Relaxed crystal structures

Ti3Zn2Ga (Cmmm), relaxed in r2SCAN:
{"group": "Cmmm", "cell": {"a": 3.981, "b": 11.938, "c": 3.905}, "sites": [["Ti", "2a", 0, 0, 0], ["Ti", "4i", 0, 0.3331, 0], ["Zn", "4j", 0, 0.1682, 0.5], ["Ga", "2c", 0.5, 0, 0.5]]}

Ti3Zn2Ga (Cmmm), no spin, relaxed in r2SCAN:
{"group": "Cmmm", "cell": {"a": 4.011, "b": 12.029, "c": 3.798}, "sites": [["Ti", "2a", 0, 0, 0], ["Ti", "4i", 0, 0.3337, 0], ["Zn", "4j", 0, 0.1687, 0.5], ["Ga", "2c", 0.5, 0, 0.5]]}

Ti3Zn2Ga (Cmmm), relaxed in PBEsol:
{"group": "Cmmm", "cell": {"a": 3.961, "b": 11.879, "c": 3.803}, "sites": [["Ti", "2a", 0, 0, 0], ["Ti", "4i", 0, 0.3336, 0], ["Zn", "4j", 0, 0.1687, 0.5], ["Ga", "2c", 0.5, 0, 0.5]]}

Ti6SnBi (Amm2), relaxed in r2SCAN:
{"group": "Amm2", "cell": {"a": 4.741, "b": 5.904, "c": 10.608}, "sites": [["Ti", "2a", 0, 0, 0], ["Ti", "2b", 0.5, 0, 0.3522], ["Ti", "4d", 0, 0.2312, 0.2456], ["Ti", "4e", 0.5, 0.2345, 0.1027], ["Sn", "2a", 0, 0, 0.5099], ["Bi", "2b", 0.5, 0, 0.8399]]}

TiZn3Ga3 (R-3m), relaxed in r2SCAN:
{"group": "R-3m", "cell": {"a": 5.362, "c": 13.885}, "sites": [["Ti", "3a", 0, 0, 0], ["Zn", "9d", 0.5, 0, 0.5], ["Ga", "9e", 0.5, 0, 0]]}

TiZn3Ga3 (Cmmm), relaxed in r2SCAN:
{"group": "Cmmm", "cell": {"a": 3.886, "b": 27.739, "c": 3.927}, "sites": [["Ga", "2a", 0, 0, 0], ["Ga", "2c", 0.5, 0, 0.5], ["Ti", "4j", 0, 0.0685, 0.5], ["Zn", "4i", 0, 0.5696, 0], ["Ga", "4i", 0, 0.1402, 0], ["Ga", "4j", 0, 0.6427, 0.5], ["Zn", "4j", 0, 0.2165, 0.5], ["Zn", "4i", 0, 0.7148, 0]]}
